Relaxed surfaces of LiSbSe2 (Fd-3m)

Miller indices refer to the conventional cell with roughly a = 11.4 Å. A slab's termination, or an adsorbate's site, needn't be the most stable one. Unless it was free, the lattice is the bulk crystal's, which may come from another functional.

A (100) slab (8 Li, 8 Sb and 16 Se atoms), relaxed in r2SCAN with the first 16 atoms held:
32
Lattice="8.072 0 0 0 8.072 0 0 0 22.8978" pbc="T T F"
Sb 0 0 10.022
Sb 4.036 0 10.022
Se 2.018 2.058 9.994
Li 0 4.036 10.022
Li 4.036 4.036 10.022
Se 2.018 6.014 9.994
Se 6.054 2.058 10.05
Se 6.054 6.014 10.05
Se 4.076 4.036 12.848
Se 8.032 4.036 12.848
Se 4.076 0 12.904
Se 8.032 0 12.904
Sb 2.018 2.018 12.876
Li 6.054 2.018 12.876
Sb 2.018 6.054 12.876
Li 6.054 6.054 12.876
Se 0.076 0 7.288
Se 3.96 0 7.288
Sb 6.054 2.149 7.346
Sb 6.054 5.923 7.346
Li 2.018 1.841 7.42
Se 4.076 4.036 7.387
Se 8.032 4.036 7.387
Li 2.018 6.231 7.42
Li 0.177 0 15.478
Li 3.859 0 15.478
Se 6.054 2.058 15.511
Se 6.054 6.014 15.511
Se 2.018 1.942 15.61
Sb 4.167 4.036 15.552
Sb 7.941 4.036 15.552
Se 2.018 6.13 15.61

A (110) slab (12 Li, 12 Sb and 24 Se atoms), relaxed in r2SCAN with the first 24 atoms held:
48
Lattice="8.072 0 0 0 11.4155 0 0 0 26.388" pbc="T T F"
Li 0 0 11.176
Li 4.036 0 11.176
Se 0.04 2.826 11.176
Se 3.996 2.826 11.176
Sb 0 5.708 11.176
Sb 4.036 5.708 11.176
Se 4.076 8.59 11.176
Se 8.032 8.59 11.176
Se 2.018 0.028 13.154
Li 2.018 2.854 13.194
Sb 6.054 2.854 13.194
Se 2.018 5.68 13.234
Se 6.054 5.736 13.234
Sb 2.018 8.562 13.194
Li 6.054 8.562 13.194
Se 6.054 11.387 13.154
Sb 0 0 15.212
Sb 4.036 0 15.212
Se 0.04 2.882 15.212
Se 3.996 2.882 15.212
Li 0 5.708 15.212
Li 4.036 5.708 15.212
Se 4.076 8.534 15.212
Se 8.032 8.534 15.212
Se 3.876 2.903 7.316
Se 4.196 8.512 7.316
Sb 4.036 0 7.361
Li 4.036 5.708 7.538
Se 5.935 0.022 9.106
Sb 5.777 2.86 9.12
Sb 2.295 8.556 9.12
Se 2.137 11.393 9.106
Se 2.051 5.658 9.18
Se 6.021 5.758 9.18
Li 2.116 2.85 9.272
Li 5.956 8.566 9.272
Li 2.116 2.858 17.116
Li 5.956 8.557 17.116
Se 2.051 0.05 17.208
Se 6.021 11.365 17.208
Sb 5.777 2.848 17.268
Se 2.137 5.73 17.282
Se 5.935 5.685 17.282
Sb 2.295 8.568 17.268
Li 4.036 0 18.85
Sb 4.036 5.708 19.027
Se 3.876 2.805 19.072
Se 4.196 8.611 19.072

A (210) slab (16 Li, 16 Sb and 32 Se atoms), relaxed in r2SCAN with the first 32 atoms held:
64
Lattice="11.4155 0 0 -5.7078 12.7629 0 0 0 23.2894" pbc="T T F"
Li 0 0 9.73
Sb 5.708 0 9.73
Se 8.59 0.038 9.718
Sb -2.854 6.381 9.73
Se 0.028 6.369 9.693
Li 2.854 6.381 9.73
Se -2.882 12.725 9.743
Se 5.68 6.394 9.768
Se -0.028 2.54 10.969
Sb 2.854 2.553 11.007
Se 5.736 2.565 11.044
Li 8.562 2.553 11.007
Sb 0 8.934 11.007
Se 2.882 8.896 11.019
Li 5.708 8.934 11.007
Se -2.882 8.972 10.994
Se 5.736 11.474 12.245
Sb 0 5.105 12.283
Se 2.882 5.143 12.27
Li 5.708 5.105 12.283
Se 8.534 5.068 12.295
Li -2.854 11.487 12.283
Se -0.028 11.499 12.32
Sb 2.854 11.487 12.283
Se 8.534 1.314 13.547
Se 5.68 7.645 13.521
Se 2.882 1.239 13.572
Sb 0 1.276 13.559
Li 5.708 1.276 13.559
Sb -2.854 7.658 13.559
Se 0.028 7.67 13.597
Li 2.854 7.658 13.559
Se 6.021 1.199 7.234
Se -0.1 1.082 7.323
Se -2.864 7.677 7.269
Sb 2.408 1.252 7.385
Se 2.712 7.523 7.359
Sb 5.914 7.581 7.418
Li 8.631 1.408 7.579
Li 0.156 7.801 7.573
Se 2.661 3.654 8.334
Sb 5.994 3.492 8.446
Sb 2.898 9.822 8.434
Se 5.692 9.945 8.408
Li 0.001 3.371 8.514
Se -0.105 10.215 8.506
Se 8.591 3.782 8.564
Li -2.747 9.88 8.591
Li 8.669 4.159 14.698
Se -2.825 10.257 14.725
Se -0.105 3.825 14.784
Sb 5.994 10.548 14.843
Li 0.001 10.668 14.775
Se 5.692 4.094 14.881
Sb 2.898 4.217 14.856
Se 2.661 10.385 14.955
Li 0.156 6.238 15.716
Li -2.784 12.631 15.71
Sb 8.116 0.024 15.905
Se 2.712 6.516 15.93
Sb 5.914 6.459 15.871
Se 5.608 0.194 15.967
Se 8.552 6.362 16.021
Se 0.313 0.078 16.055

A (331) slab (16 Li, 16 Sb and 32 Se atoms), relaxed in r2SCAN with the first 28 atoms held:
64
Lattice="8.072 0 0 4.036 17.5925 0 0 0 27.3745" pbc="T T F"
Se 3.996 3.731 11.717
Se 8.112 3.731 11.717
Se 6.054 12.482 11.768
Se 10.09 12.536 11.755
Sb 4.036 0.926 12.378
Sb 8.072 0.926 12.378
Li 6.054 9.722 12.378
Sb 10.09 9.722 12.378
Se 2.018 6.908 13
Se 6.054 6.963 12.987
Se 3.996 15.713 13.039
Se 8.112 15.713 13.039
Li 2.018 4.167 13.687
Sb 6.054 4.167 13.687
Li 4.036 12.963 13.687
Li 8.072 12.963 13.687
Se 4.076 10.212 14.336
Se 8.032 10.212 14.336
Se 2.018 1.425 14.374
Se 6.054 1.371 14.387
Sb 4.036 7.407 14.997
Sb 8.072 7.407 14.997
Sb 6.054 16.204 14.997
Li 10.09 16.204 14.997
Se 6.054 13.389 15.619
Se 10.09 13.444 15.606
Se 3.996 4.602 15.658
Se 8.112 4.602 15.658
Sb 8.536 5.32 7.467
Se 8.185 2.736 7.915
Se 2.417 5.638 9.015
Se 6.548 6.037 8.966
Li 4.067 17.421 8.968
Se 3.866 14.91 9.296
Li 6.226 8.469 9.534
Li 1.966 3.222 9.798
Sb 6.299 3.284 9.765
Sb 4.017 11.951 10.174
Se 6.098 0.544 10.386
Se 1.989 0.567 10.455
Li 8.648 6.861 10.464
Se 4.077 9.291 10.576
Se 8.153 9.356 10.658
Sb 5.759 15.172 11.036
Li 3.875 6.381 11.229
Li 10.17 15.18 11.203
Li 4.03 1.878 15.984
Li 6.12 10.634 16.133
Sb 9.992 10.643 16.159
Li 8.014 1.645 16.348
Se 8.009 16.983 16.949
Se 6.115 7.85 16.991
Se 1.972 7.882 17.019
Se 4.094 16.679 17.001
Li 1.968 5.248 17.337
Sb 8.05 13.597 17.272
Sb 6.262 5.03 17.553
Se 7.888 11.124 18.066
Se 6.24 2.319 18.261
Se 2.069 2.212 18.4
Li 8.057 8.575 18.377
Sb 6.032 17.19 18.583
Se 8.394 5.373 19.376
Sb 8.107 2.871 19.911
